Relaxed structures: Im-3m Cs(110) on P63/mmc MoTe2(0001)

4 cells of Cs(110) on 10 of MoTe2(0001), with [001] along [1-100]; the film is strained by +1.8% and −0.3% in the plane and −0.9% along its normal. The learned potential PET-MAD placed the film on the substrate, for up to three pairs of terminations. DFT then relaxed up to 6 Å on each side of the interface, with the rest of the substrate held and the rest of the film rigid, and the same atoms of each slab alone.

The interface (Cs12Mo40Te80), relaxed in r2SCAN+rVV10:
132
Lattice="0 6.1415 0 -17.7291 0 0 0 0 50.4" pbc="T T F"
Te -15.961 1.024 6.892
Te -12.415 1.024 6.892
Te -8.87 1.024 6.892
Te -5.324 1.024 6.892
Te -1.778 1.024 6.892
Te -14.188 4.094 6.892
Te -10.642 4.094 6.892
Te -7.097 4.094 6.892
Te -3.551 4.094 6.892
Te -0.005 4.094 6.892
Mo -14.19 2.048 8.681
Mo -10.644 2.048 8.681
Mo -7.099 2.048 8.681
Mo -3.553 2.048 8.681
Mo -0.007 2.048 8.681
Mo -15.963 5.119 8.681
Mo -12.417 5.119 8.681
Mo -8.871 5.119 8.681
Mo -5.326 5.119 8.681
Mo -1.78 5.119 8.681
Te -15.962 1.024 10.475
Te -12.416 1.024 10.475
Te -8.87 1.024 10.475
Te -5.325 1.024 10.475
Te -1.779 1.024 10.475
Te -14.189 4.094 10.475
Te -10.643 4.094 10.475
Te -7.098 4.094 10.475
Te -3.552 4.094 10.475
Te -0.006 4.094 10.475
Te -14.183 2.047 13.953
Te -10.637 2.047 13.953
Te -7.092 2.047 13.953
Te -3.546 2.047 13.953
Te 0 2.047 13.953
Te -15.956 5.118 13.953
Te -12.41 5.118 13.953
Te -8.865 5.118 13.953
Te -5.319 5.118 13.953
Te -1.773 5.118 13.953
Mo -15.956 1.024 15.748
Mo -12.41 1.024 15.748
Mo -8.865 1.024 15.748
Mo -5.319 1.024 15.748
Mo -1.773 1.024 15.748
Mo -14.183 4.094 15.748
Mo -10.637 4.094 15.748
Mo -7.092 4.094 15.748
Mo -3.546 4.094 15.748
Mo 0 4.094 15.748
Te -14.183 2.047 17.543
Te -10.637 2.047 17.543
Te -7.092 2.047 17.543
Te -3.546 2.047 17.543
Te 0 2.047 17.543
Te -15.956 5.118 17.543
Te -12.41 5.118 17.543
Te -8.865 5.118 17.543
Te -5.319 5.118 17.543
Te -1.773 5.118 17.543
Te -15.956 1.024 21.073
Te -12.41 1.024 21.073
Te -8.865 1.024 21.073
Te -5.319 1.024 21.073
Te -1.773 1.024 21.073
Te -14.183 4.094 21.073
Te -10.637 4.094 21.073
Te -7.092 4.094 21.073
Te -3.546 4.094 21.073
Te 0 4.094 21.073
Mo -14.183 2.047 22.868
Mo -10.637 2.047 22.868
Mo -7.092 2.047 22.868
Mo -3.546 2.047 22.868
Mo 0 2.047 22.868
Mo -15.956 5.118 22.868
Mo -12.41 5.118 22.868
Mo -8.865 5.118 22.868
Mo -5.319 5.118 22.868
Mo -1.773 5.118 22.868
Te -15.956 1.024 24.663
Te -12.41 1.024 24.663
Te -8.865 1.024 24.663
Te -5.319 1.024 24.663
Te -1.773 1.024 24.663
Te -14.183 4.094 24.663
Te -10.637 4.094 24.663
Te -7.092 4.094 24.663
Te -3.546 4.094 24.663
Te 0 4.094 24.663
Te -17.726 2.039 28.14
Te -14.176 2.038 28.141
Te -10.628 2.044 28.136
Te -7.09 2.048 28.141
Te -3.534 2.037 28.133
Te -15.955 5.117 28.138
Te -12.407 5.109 28.14
Te -8.854 5.111 28.136
Te -5.318 5.108 28.134
Te -1.761 5.119 28.143
Mo -15.955 1.023 29.943
Mo -12.395 1.015 29.94
Mo -8.861 1.01 29.938
Mo -5.312 1.017 29.929
Mo -17.719 4.081 29.941
Mo -14.187 4.087 29.94
Mo -10.626 4.095 29.939
Mo -3.539 4.086 29.929
Mo -1.765 1.024 29.953
Mo -7.089 4.095 29.952
Te -14.164 2.03 31.725
Te -7.087 2.021 31.716
Te -10.619 2.058 31.717
Te -3.563 2.055 31.721
Te -15.96 5.128 31.72
Te -12.415 5.098 31.722
Te -8.867 5.118 31.748
Te -5.29 5.125 31.721
Te -1.766 5.092 31.718
Te -17.718 2.046 31.751
Cs -2.099 0.82 34.944
Cs -6.833 3.914 34.932
Cs -11.136 0.335 34.997
Cs -15.548 3.368 34.988
Cs -16.354 0.528 39.371
Cs -7.489 0.528 39.371
Cs -11.921 3.599 39.371
Cs -3.057 3.599 39.371
Cs -11.92 0.526 43.681
Cs -3.055 0.526 43.681
Cs -16.352 3.597 43.681
Cs -7.488 3.597 43.681

The strained slab of Im-3m Cs(110) alone (Cs12), relaxed in r2SCAN+rVV10:
12
Lattice="0 6.1415 0 -17.7291 0 0 0 0 22.4" pbc="T T F"
Cs -12.069 0.475 6.887
Cs -3.204 0.475 6.887
Cs -16.501 3.546 6.887
Cs -7.637 3.546 6.887
Cs -16.501 0.475 11.203
Cs -7.637 0.475 11.203
Cs -12.069 3.546 11.203
Cs -3.204 3.546 11.203
Cs -12.068 0.474 15.513
Cs -3.203 0.474 15.513
Cs -16.5 3.544 15.513
Cs -7.635 3.544 15.513
